Relaxed structures from a DFT study of these cases:
- an O vacancy with added S near the interface of amorphous Al2O3 on amorphous In3GaZn2O8
- an O vacancy near the interface of amorphous Al2O3 on amorphous In3GaZn2O8

They can include metastable forms and reference structures, such as a clean host or a free molecule. Learned potentials proposed many of the starting structures, and made any amorphous part.

A periodic cell (Al52Ga10In30O157SZn20, charge +1, net moment 1 μB), relaxed in r2SCAN:
270
Lattice="11 0 0 0 11 0 0 0 26.1985" pbc="T T T"
O 0.331 10.072 0.224
O 7.537 9.475 0.265
In 8.231 3.519 0.419
In 2.548 3.762 0.647
O 5.538 7.156 0.618
Zn 6.932 0.236 0.837
Zn 3.587 0.354 0.787
O 9.22 5.189 1.015
Ga 5.725 5.272 1.057
In 3.471 7.464 1.115
In 9.393 9.119 1.102
O 5.973 3.197 1.173
O 1.323 7.738 1.174
O 3.849 5.226 1.429
In 0.084 6.041 1.431
Zn 0.043 2.454 1.639
O 9.178 2.252 1.737
O 3.268 9.688 1.747
O 3.289 2.058 1.915
Zn 1.334 9.722 1.968
O 1.03 4.013 2.282
O 9.437 7.5 2.428
O 5.845 0.123 2.455
O 0.858 0.813 2.567
O 8.842 10.538 2.586
Zn 8.45 5.741 2.717
In 5.32 2.133 2.819
O 6.518 5.643 2.768
O 3.959 7.278 3.177
Zn 4.123 5.206 3.425
Ga 10.32 0.127 3.506
Ga 2.334 1.562 3.467
Zn 8.865 2.756 3.556
O 0.572 6.545 3.639
O 0.227 9.463 3.63
In 4.301 9.494 3.563
O 7.155 1.993 3.959
O 9.434 4.535 4.029
Ga 10.186 7.758 4.137
O 4.696 3.543 4.234
O 6.155 8.951 4.237
In 7.266 10.725 4.168
O 3.57 0.42 4.273
In 0.642 4.473 4.331
Zn 2.326 7.152 4.291
O 10.037 1.521 4.627
In 6.406 6.912 4.574
O 2.656 5.322 4.838
O 1.761 2.608 4.871
O 8.531 7.158 5.036
O 2.969 8.757 5.206
Zn 1.19 9.507 5.349
O 8.826 10.189 5.603
In 6.322 2.902 5.654
O 6.839 5.019 5.696
O 10.84 8.14 5.916
O 6.349 0.527 6.013
Zn 4.305 0.541 6.054
In 8.95 5.041 6.07
In 3.164 3.883 6.152
O 0.093 4.867 6.33
O 5.192 6.989 6.309
In 9.131 1.07 6.489
Zn 1.163 1.605 6.483
O 4.529 2.399 6.651
O 8.146 2.993 6.776
O 1.258 10.681 6.824
In 8.856 8.445 6.862
Zn 0.396 6.602 7.06
In 3.903 8.32 7.113
Zn 5.859 5.506 7.327
O 10.632 1.888 7.563
O 4.29 10.361 7.639
O 2.106 2.867 7.691
O 9.361 6.479 7.671
O 1.813 7.811 7.826
In 6.408 10.82 8.036
O 4.183 4.742 8.1
O 7.179 8.81 8.065
Ga 0.93 9.509 8.167
O 8.321 0.623 8.42
In 3.949 2.612 8.727
O 10.173 9.238 8.774
In 7.78 2.811 8.882
O 6.845 4.852 8.937
O 5.913 1.785 8.965
In 0.376 3.028 9.071
Zn 8.661 5.631 9.257
O 4.373 8.104 9.267
O 9.47 3.888 9.712
Zn 2.377 7.59 9.749
O 1.807 9.702 9.797
In 3.93 10.191 9.872
O 3.196 1.158 10.049
In 6.571 8.226 9.981
In 4.892 5.189 10.052
In 9.233 0.114 10.189
O 6.043 10.278 10.246
O 1.932 3.726 10.291
Ga 10.152 8.12 10.296
O 10.804 1.404 10.434
O 0.558 6.984 10.437
O 8.527 7.225 10.437
Zn 1.409 0.414 10.659
O 4.605 3.293 10.841
O 7.947 1.737 10.931
Zn 5.954 1.725 10.963
O 3.245 6.305 11.009
O 6.05 6.488 11.184
In 1.41 5.399 11.528
O 9.834 9.542 11.526
Ga 2.948 2.655 11.554
In 9.334 2.927 11.9
O 3.69 9.513 11.982
O 0.054 3.915 12.234
Zn 7.899 6.404 12.157
O 2.03 1.191 12.334
In 4.495 7.494 12.254
O 6.266 8.619 12.584
O 5.194 1.217 12.668
O 8.038 4.544 12.672
Zn 5.5 10.361 12.666
O 2.638 3.911 12.967
O 9.979 1.343 13.331
Ga 9.89 8.981 13.315
O 8.654 7.584 13.536
Ga 0.785 1.242 13.648
O 1.144 5.765 13.737
O 0.592 8.359 13.666
In 2.461 9.411 13.658
Al 0.895 4.048 13.755
O 3.493 7.533 14
O 5.555 3.836 14.122
Ga 5.775 1.964 14.21
Al 7.328 4.163 14.259
Zn 3.792 4.506 14.34
O 7.569 2.37 14.472
In 7.049 8.536 14.531
O 1.278 10.812 14.636
O 6.283 10.463 14.667
O 1.102 2.666 14.764
S 9.726 4.45 14.843
Al 0.73 7.017 14.844
O 9.349 9.92 14.856
In 9.081 1.114 15.242
O 7.205 5.637 15.348
O 3.069 9.339 15.745
O 10.275 7.293 15.835
Al 3.624 7.599 15.85
O 4.034 5.735 15.893
O 5.621 7.659 15.939
O 5.183 1.541 15.956
Al 8.801 6.285 16.073
O 1.898 6.818 16.137
Al 6.102 0.042 16.308
O 2.982 3.516 16.331
Al 9.809 8.954 16.302
Al 1.833 10.469 16.328
Al 5.728 5.818 16.413
Al 1.224 2.59 16.555
O 8.14 8.159 16.596
O 10.377 2.046 16.71
Al 2.347 5.175 16.729
O 7.8 0.337 16.81
O 2.062 1.095 16.925
Al 4.496 2.84 16.998
O 0.63 4.286 17.045
O 0.275 9.723 16.991
O 5.713 4.14 17.22
Al 9.776 3.591 17.415
O 5.501 9.794 17.396
O 8.846 5.171 17.492
Al 6.532 8.222 17.491
O 8.033 2.859 17.822
O 3.829 7.707 17.863
O 6.576 6.376 17.975
Al 7.247 4.423 18.113
O 2.585 10.212 18.249
Al 7.891 1.205 18.361
Al 4.084 9.362 18.356
O 4.176 2.014 18.497
O 2.518 5.299 18.474
Al 0.819 9.607 18.721
Al 2.515 1.101 18.759
O 1.404 2.571 18.811
Al 2.693 6.952 18.988
Al 1.09 4.366 19.133
O 6.439 0.592 19.173
O 10.167 3.492 19.205
O 1.304 7.979 19.185
O 6.831 8.535 19.234
O 10.133 9.089 19.313
O 9.308 0.872 19.375
O 0.007 5.744 19.467
O 0.783 0.214 19.574
Al 10.858 1.848 19.554
Al 7.186 6.797 19.709
O 7.478 4.733 19.869
Al 10.636 7.43 19.938
Al 5.046 1.534 20.003
Al 9.404 5.032 19.997
O 8.895 6.803 20.052
O 4.517 9.344 20.146
Al 6.354 9.983 20.302
Al 9.448 10.352 20.294
O 3.318 0.867 20.442
O 3.408 6.78 20.582
O 1.812 4.315 20.925
O 5.901 6.386 20.875
O 5.89 2.829 20.987
O 7.939 10.219 21.09
O 0.409 1.913 21.289
Al 6.099 4.632 21.337
Al 4.805 7.76 21.328
O 5.54 0.355 21.404
Al 0.93 0.2 21.491
Al 3.76 10.454 21.515
O 2.033 9.814 21.553
O 9.806 4.637 21.67
Al 2.916 5.498 21.678
O 0.117 7.424 21.65
O 10.381 10.42 21.763
O 6.154 8.776 21.974
Al 1.34 3.097 22.116
O 4.336 4.57 22.221
Al 6.478 1.668 22.325
Al 1.663 8.161 22.413
Al 0.084 5.761 22.567
O 3.6 8.308 22.593
O 8.139 2.277 22.706
Al 7.524 9.575 22.681
O 7.149 4.849 22.839
O 1.866 6.316 22.834
O 2.735 2.413 23.019
Al 8.771 4.063 22.989
O 3.947 10.912 23.321
O 0.988 0.423 23.446
O 0.619 4.055 23.358
Al 4.115 3.394 23.53
O 8.946 8.903 23.5
Al 10.416 10.006 23.46
O 6.996 0.083 23.587
O 5.556 2.376 23.706
O 9.809 5.889 23.82
Al 2.62 0.863 23.9
O 0.708 8.809 23.882
O 4.968 6.446 24.055
Al 6.51 5.761 24.243
Al 4.106 7.913 24.225
Al 8.508 1.497 24.286
Al 5.378 10.803 24.376
Al 9.212 7.381 24.452
O 9.804 0.325 24.596
O 9.303 3.353 24.615
O 5.352 9.096 24.831
O 7.513 7.109 24.859
Al 0.026 3.872 24.985
O 3.979 3.392 25.311
Al 0.498 0.62 25.39
O 2.781 8.048 25.36
O 2.314 0.633 25.577
Al 5.655 2.586 25.613
O 6.549 4.599 25.581
Al 0.986 8.411 25.644
O 7.429 1.781 25.679
O 10.228 7.774 25.834
Al 6.515 8.212 25.842
O 5.158 0.764 25.856
O 0.423 2.349 25.878
O 0.99 4.972 25.979

A periodic cell (Al52Ga10In30O157SZn20, charge +2), relaxed in r2SCAN:
270
Lattice="11 0 0 0 11 0 0 0 26.1985" pbc="T T T"
O 0.345 10.054 0.225
O 7.547 9.458 0.28
In 8.231 3.518 0.399
O 5.445 7.109 0.393
In 2.548 3.726 0.616
Zn 6.936 0.231 0.806
Zn 3.617 0.327 0.752
O 9.176 5.204 0.98
Ga 5.703 5.263 0.993
O 6.019 3.223 1.128
In 3.448 7.439 1.126
In 9.413 9.12 1.101
O 1.321 7.722 1.175
O 3.839 5.2 1.408
In 0.064 6.027 1.411
Zn 0.053 2.421 1.63
O 9.189 2.245 1.707
O 3.273 9.67 1.731
O 3.297 2.035 1.883
Zn 1.342 9.726 1.97
O 1.026 3.989 2.268
O 5.846 0.121 2.425
O 9.434 7.486 2.405
O 0.864 0.8 2.578
O 8.845 10.54 2.582
O 6.487 5.702 2.691
Zn 8.422 5.741 2.699
In 5.34 2.135 2.766
O 3.98 7.259 3.167
Zn 4.119 5.173 3.408
Ga 10.315 0.122 3.519
Ga 2.347 1.568 3.457
Zn 8.872 2.741 3.529
O 0.564 6.525 3.618
O 0.211 9.448 3.61
In 4.29 9.499 3.552
O 7.157 1.987 3.935
O 9.409 4.531 4.001
Ga 10.176 7.737 4.112
O 4.694 3.508 4.192
O 6.137 8.965 4.244
In 7.259 10.732 4.152
O 3.567 0.413 4.265
In 0.626 4.455 4.309
Zn 2.32 7.126 4.26
In 6.371 6.913 4.55
O 10.028 1.523 4.636
O 2.652 5.3 4.821
O 1.757 2.598 4.87
O 8.504 7.149 5
O 2.933 8.746 5.167
Zn 1.16 9.503 5.328
In 6.299 2.899 5.621
O 8.813 10.207 5.595
O 6.808 5.014 5.67
O 10.813 8.125 5.89
Zn 4.293 0.568 6.038
O 6.343 0.562 6.014
In 8.92 5.033 6.043
In 3.113 3.884 6.178
O 0.067 4.855 6.303
O 5.137 6.953 6.27
In 9.093 1.079 6.501
Zn 1.118 1.605 6.476
O 4.513 2.42 6.662
O 8.099 2.998 6.793
In 8.836 8.437 6.815
O 1.207 10.676 6.804
Zn 0.357 6.585 7.042
In 3.844 8.296 7.057
Zn 5.812 5.481 7.305
O 10.594 1.909 7.564
O 9.311 6.461 7.649
O 4.272 10.355 7.606
O 2.075 2.846 7.711
O 1.752 7.797 7.811
O 7.11 8.829 7.93
In 6.381 10.85 8.029
O 4.138 4.735 8.115
Ga 0.854 9.492 8.131
O 8.285 0.641 8.468
In 3.923 2.607 8.742
O 10.105 9.206 8.734
In 7.727 2.825 8.893
O 6.779 4.891 8.957
O 5.876 1.775 9.05
In 0.344 3.01 9.097
O 4.301 8.041 9.166
Zn 8.633 5.624 9.254
O 9.42 3.882 9.741
Zn 2.295 7.571 9.743
In 6.484 8.108 9.751
O 1.735 9.696 9.756
In 3.841 10.16 9.766
O 3.168 1.15 10.059
In 4.802 5.24 10.061
O 5.978 10.127 10.228
In 9.18 0.142 10.256
O 1.891 3.752 10.313
Ga 10.085 8.123 10.274
O 10.78 1.391 10.445
O 8.448 7.24 10.398
O 0.476 6.964 10.453
Zn 1.381 0.393 10.671
O 4.547 3.341 10.891
O 7.899 1.761 11.02
O 3.168 6.326 11.035
Zn 5.931 1.938 11.082
O 5.961 6.601 11.181
O 9.805 9.536 11.523
Ga 2.876 2.672 11.566
In 1.341 5.412 11.585
In 9.26 3.026 11.93
O 3.595 9.465 11.875
Zn 7.806 6.514 12.171
Zn 5.477 10.323 12.209
O 0.068 3.819 12.258
In 4.437 7.505 12.319
O 1.998 1.182 12.351
O 7.814 4.595 12.54
O 5.189 1.107 12.681
O 6.091 8.702 12.891
O 2.646 3.914 13.022
Ga 9.884 8.936 13.312
O 9.935 1.32 13.402
O 8.549 7.664 13.547
O 0.597 8.347 13.642
In 2.456 9.45 13.641
Ga 0.756 1.215 13.675
Al 0.908 3.964 13.783
O 0.944 5.684 13.825
O 3.341 7.525 13.996
Al 7.173 4.278 14.142
O 5.652 3.407 14.21
Ga 5.643 1.499 14.39
Zn 3.854 4.192 14.482
In 7.09 8.863 14.656
O 1.267 10.797 14.672
O 1.148 2.611 14.815
O 8.395 3.117 14.762
Al 0.778 7.041 14.855
O 9.369 9.865 14.884
S 9.679 4.248 14.983
O 6.619 10.96 14.962
O 7.157 5.637 15.316
In 9.24 1.036 15.384
O 3.146 9.378 15.718
O 4.071 5.732 15.822
O 10.264 7.232 15.788
Al 3.65 7.623 15.828
O 5.634 7.709 15.938
Al 8.739 6.312 16.07
O 5.172 1.557 16.186
O 1.934 6.857 16.157
O 3.043 3.542 16.328
Al 9.854 8.904 16.335
Al 5.721 5.858 16.432
Al 1.898 10.463 16.358
Al 1.291 2.58 16.63
O 8.15 8.169 16.607
O 10.497 2.027 16.842
Al 2.391 5.222 16.752
Al 6.283 0.29 16.851
O 2.151 1.088 16.947
O 8.111 0.307 16.993
O 0.34 9.657 16.994
Al 4.511 2.903 17.136
O 0.735 4.328 17.064
Al 9.884 3.71 17.326
O 5.734 4.184 17.257
O 5.578 9.79 17.447
O 8.893 5.297 17.536
Al 6.534 8.21 17.515
O 8.163 2.967 17.676
O 3.894 7.695 17.886
O 6.605 6.379 17.963
Al 7.315 4.469 18.068
O 2.619 10.184 18.243
Al 8.068 1.397 18.391
Al 4.132 9.355 18.375
O 2.608 5.323 18.504
O 4.062 2.167 18.631
O 6.376 1.002 18.674
Al 0.892 9.576 18.741
Al 2.53 1.097 18.808
O 1.434 2.582 18.799
Al 1.152 4.384 19.12
Al 2.827 6.954 19.099
O 10.205 3.527 19.159
O 1.401 7.963 19.267
O 6.839 8.468 19.259
O 10.199 9.08 19.31
O 0.801 0.228 19.538
O 9.306 0.941 19.529
Al 10.882 1.882 19.516
O 0.072 5.754 19.478
Al 7.233 6.755 19.709
O 7.535 4.699 19.838
Al 5.094 1.527 19.947
Al 9.461 5.031 19.966
Al 10.682 7.422 19.953
O 8.938 6.793 20.061
O 4.529 9.363 20.129
Al 9.452 10.326 20.278
O 3.376 0.767 20.467
Al 6.303 9.689 20.479
O 3.525 6.722 20.714
O 1.835 4.285 20.926
O 6.012 6.314 20.921
O 5.931 2.818 20.972
O 7.965 10.012 21.046
O 5.827 0.357 21.17
O 0.411 1.912 21.263
Al 6.202 4.567 21.297
Al 0.891 0.2 21.457
O 1.913 9.755 21.489
Al 3.647 10.249 21.469
O 9.848 4.624 21.65
Al 2.925 5.424 21.719
O 0.098 7.404 21.683
Al 4.918 7.43 21.795
O 10.341 10.441 21.77
Al 1.338 3.074 22.106
O 6.164 8.727 22.067
Al 6.577 1.637 22.244
O 4.365 4.526 22.274
Al 1.634 8.135 22.413
Al 0.09 5.742 22.56
O 3.553 8.442 22.603
O 8.2 2.289 22.695
Al 7.598 9.542 22.701
O 7.19 4.819 22.828
O 1.879 6.302 22.841
O 2.724 2.364 22.992
Al 8.832 4.088 23.001
O 4.022 10.928 23.189
O 1 0.384 23.407
O 0.638 4.04 23.356
O 7.065 0.069 23.538
Al 4.139 3.278 23.484
O 8.995 8.886 23.538
Al 10.451 10.006 23.457
O 5.077 6.708 23.583
O 5.573 2.245 23.658
Al 2.647 0.793 23.821
O 9.783 5.847 23.806
O 0.726 8.798 23.895
Al 6.489 5.799 24.14
Al 4.098 8.055 24.237
Al 8.563 1.508 24.271
Al 5.424 10.895 24.304
Al 9.22 7.347 24.459
O 9.846 0.328 24.605
O 9.349 3.329 24.631
O 7.492 7.121 24.815
O 5.36 9.184 24.834
Al 0.07 3.833 24.985
O 3.992 3.351 25.264
Al 0.549 0.589 25.377
O 2.787 8.008 25.362
O 2.368 0.525 25.503
O 6.439 4.625 25.47
O 7.447 1.79 25.641
Al 5.677 2.589 25.57
Al 0.987 8.389 25.648
O 5.186 0.775 25.839
O 10.237 7.736 25.84
Al 6.518 8.242 25.808
O 0.529 2.322 25.876
O 0.993 4.962 25.974

A periodic cell (Al52Ga10In30O157SZn20, charge +2), relaxed in r2SCAN:
270
Lattice="11 0 0 0 11 0 0 0 26.1985" pbc="T T T"
O 0.325 10.074 0.213
O 7.532 9.476 0.253
In 8.23 3.515 0.407
In 2.545 3.755 0.634
O 5.538 7.157 0.614
Zn 6.923 0.237 0.812
Zn 3.588 0.345 0.766
O 9.223 5.179 1.008
Ga 5.724 5.271 1.042
In 3.467 7.456 1.095
In 9.39 9.119 1.082
O 5.976 3.197 1.162
O 1.32 7.738 1.166
O 3.848 5.219 1.416
In 0.083 6.041 1.415
Zn 0.042 2.452 1.623
O 9.179 2.241 1.722
O 3.269 9.681 1.729
O 3.296 2.049 1.902
Zn 1.334 9.719 1.947
O 1.034 4.002 2.276
O 5.843 0.114 2.442
O 9.433 7.497 2.412
O 0.857 0.802 2.547
O 8.842 10.531 2.575
Zn 8.45 5.736 2.701
In 5.322 2.127 2.8
O 6.518 5.629 2.76
O 3.965 7.266 3.16
Ga 2.334 1.545 3.441
Zn 4.114 5.192 3.403
Ga 10.321 0.122 3.485
Zn 8.869 2.751 3.534
In 4.307 9.484 3.535
O 0.565 6.532 3.632
O 0.223 9.454 3.615
O 7.159 1.984 3.941
O 9.435 4.526 4.02
Ga 10.186 7.754 4.113
In 7.267 10.71 4.137
O 4.689 3.531 4.231
O 6.152 8.942 4.235
O 3.56 0.4 4.26
In 0.637 4.459 4.322
Zn 2.324 7.137 4.252
In 6.395 6.896 4.545
O 10.048 1.517 4.613
O 1.762 2.587 4.849
O 2.647 5.311 4.827
O 8.528 7.139 5.016
O 2.97 8.735 5.18
Zn 1.194 9.491 5.316
In 6.335 2.883 5.634
O 8.827 10.178 5.578
O 6.84 4.995 5.686
O 10.838 8.128 5.907
Zn 4.308 0.521 6.027
O 6.352 0.514 5.991
In 3.188 3.837 6.089
In 8.945 5.039 6.052
O 0.083 4.829 6.342
O 5.207 6.969 6.295
Zn 1.167 1.562 6.44
In 9.129 1.06 6.456
O 4.549 2.372 6.646
O 8.161 2.979 6.77
In 8.847 8.424 6.81
O 1.301 10.646 6.801
Zn 0.393 6.58 7.038
In 3.888 8.287 7.066
Zn 5.856 5.476 7.307
O 10.658 1.766 7.58
O 2.115 2.843 7.641
O 4.298 10.33 7.621
O 9.354 6.475 7.666
O 1.803 7.791 7.814
O 7.187 8.806 8.021
In 6.401 10.806 8.004
O 4.191 4.717 8.089
Ga 0.919 9.487 8.136
O 8.301 0.611 8.386
In 3.947 2.599 8.705
O 10.165 9.246 8.796
In 7.774 2.792 8.861
O 6.849 4.848 8.947
O 5.907 1.75 8.979
In 0.401 3.04 8.975
O 4.383 8.044 9.212
Zn 8.682 5.607 9.252
O 9.495 3.856 9.671
Zn 2.378 7.584 9.73
O 1.797 9.694 9.767
In 3.914 10.163 9.811
In 6.544 8.131 9.868
O 3.198 1.144 10.034
In 4.883 5.192 10.031
In 9.254 0.033 10.092
O 1.938 3.707 10.248
Ga 10.148 8.097 10.307
O 6.033 10.169 10.257
O 10.787 1.385 10.416
O 0.561 6.972 10.422
O 8.519 7.195 10.45
Zn 1.415 0.402 10.643
O 4.604 3.3 10.832
O 7.958 1.732 10.902
Zn 5.967 1.811 10.973
O 3.259 6.305 10.993
O 6.063 6.455 11.226
Ga 2.949 2.641 11.526
In 1.435 5.392 11.488
O 9.805 9.519 11.528
In 9.535 2.722 11.76
O 3.674 9.467 11.915
O 0.07 3.929 12.178
Zn 7.826 6.593 12.235
O 2.015 1.19 12.318
In 4.488 7.468 12.284
Zn 5.544 10.321 12.364
O 5.234 1.149 12.619
O 6.245 8.59 12.671
O 2.641 3.897 12.936
O 8.354 4.665 13.075
O 9.989 1.291 13.327
Ga 9.889 9.009 13.335
O 8.616 7.644 13.631
O 0.59 8.37 13.641
In 2.482 9.435 13.64
Ga 0.796 1.23 13.661
Al 0.929 4.044 13.691
O 1.156 5.75 13.767
O 3.45 7.558 13.996
O 5.513 3.677 14.051
Ga 5.825 1.738 14.234
Al 7.184 4.089 14.403
Zn 3.785 4.39 14.39
S 9.522 4.654 14.416
O 7.571 2.349 14.545
In 7.012 8.697 14.592
O 1.289 10.81 14.635
O 1.02 2.696 14.74
O 6.327 10.652 14.727
Al 0.73 7.041 14.832
O 9.349 9.939 14.88
In 9.088 1.1 15.271
O 7.084 5.634 15.336
O 3.089 9.374 15.735
O 10.26 7.291 15.816
Al 3.603 7.627 15.844
O 3.999 5.753 15.863
O 5.593 7.703 15.947
O 5.175 1.566 16.018
Al 8.724 6.338 15.953
O 1.88 6.875 16.141
O 2.956 3.541 16.288
Al 9.813 8.949 16.318
Al 1.845 10.485 16.334
Al 6.12 0.107 16.425
Al 5.665 5.867 16.44
Al 1.184 2.623 16.537
O 8.114 8.179 16.571
O 10.343 2.101 16.681
Al 2.283 5.206 16.694
O 7.837 0.34 16.876
O 2.028 1.128 16.909
O 0.574 4.333 16.928
Al 4.466 2.877 17.006
O 0.279 9.731 16.982
O 5.686 4.175 17.213
O 8.821 5.174 17.327
Al 9.772 3.635 17.411
O 5.495 9.805 17.416
Al 6.519 8.238 17.503
O 8.023 2.896 17.826
O 3.817 7.718 17.859
O 6.569 6.4 17.972
Al 7.245 4.469 18.075
O 2.578 10.241 18.227
Al 7.893 1.255 18.395
O 2.478 5.314 18.441
Al 4.065 9.373 18.355
O 4.134 2.069 18.509
Al 0.814 9.634 18.717
Al 2.488 1.135 18.751
O 1.375 2.617 18.773
Al 2.674 6.962 18.976
O 6.409 0.631 19.146
O 10.159 3.536 19.192
Al 1.086 4.395 19.166
O 1.298 8.007 19.184
O 6.828 8.551 19.239
O 10.126 9.12 19.301
O 9.303 0.917 19.404
O 10.996 5.771 19.459
O 0.783 0.252 19.555
Al 10.848 1.884 19.554
Al 7.185 6.812 19.713
O 7.494 4.774 19.835
Al 10.632 7.46 19.935
Al 5.024 1.567 19.998
Al 9.399 5.061 20.017
O 8.895 6.832 20.051
O 4.503 9.361 20.137
Al 6.339 10.003 20.297
Al 9.439 10.378 20.29
O 3.299 0.889 20.435
O 3.403 6.784 20.563
O 1.812 4.332 20.922
O 5.896 6.4 20.872
O 5.893 2.853 20.973
O 7.926 10.247 21.078
O 0.411 1.94 21.277
Al 6.088 4.65 21.336
Al 4.796 7.776 21.314
O 5.53 0.38 21.387
Al 0.927 0.223 21.485
O 2.024 9.83 21.539
Al 3.749 10.475 21.502
O 0.112 7.439 21.647
O 9.81 4.646 21.672
Al 2.915 5.519 21.678
O 10.379 10.44 21.752
O 6.143 8.798 21.958
Al 1.343 3.113 22.119
O 4.332 4.584 22.215
Al 6.477 1.684 22.312
Al 1.658 8.179 22.405
Al 0.083 5.777 22.571
O 3.592 8.313 22.58
O 8.138 2.29 22.696
Al 7.517 9.587 22.667
O 7.148 4.862 22.828
O 1.862 6.333 22.83
O 2.737 2.427 23.013
Al 8.77 4.076 22.99
O 3.944 10.921 23.307
O 0.987 0.445 23.43
O 0.622 4.073 23.356
Al 10.408 10.012 23.446
Al 4.115 3.408 23.526
O 8.939 8.91 23.482
O 6.991 0.093 23.573
O 5.555 2.39 23.694
O 9.799 5.896 23.814
Al 2.62 0.875 23.891
O 0.705 8.827 23.872
O 4.961 6.449 24.053
Al 6.506 5.768 24.236
Al 4.098 7.917 24.212
Al 8.506 1.5 24.272
Al 9.203 7.389 24.44
Al 5.374 10.806 24.361
O 9.802 0.33 24.584
O 9.305 3.357 24.609
O 7.506 7.117 24.849
O 5.344 9.1 24.82
Al 0.026 3.876 24.98
O 3.979 3.394 25.305
O 2.773 8.049 25.347
Al 0.496 0.622 25.376
O 2.312 0.63 25.565
Al 5.655 2.589 25.6
O 6.549 4.601 25.571
Al 0.981 8.415 25.631
O 7.426 1.783 25.666
O 5.157 0.766 25.842
O 10.226 7.776 25.819
Al 6.507 8.216 25.832
O 0.43 2.352 25.868
O 0.991 4.975 25.973
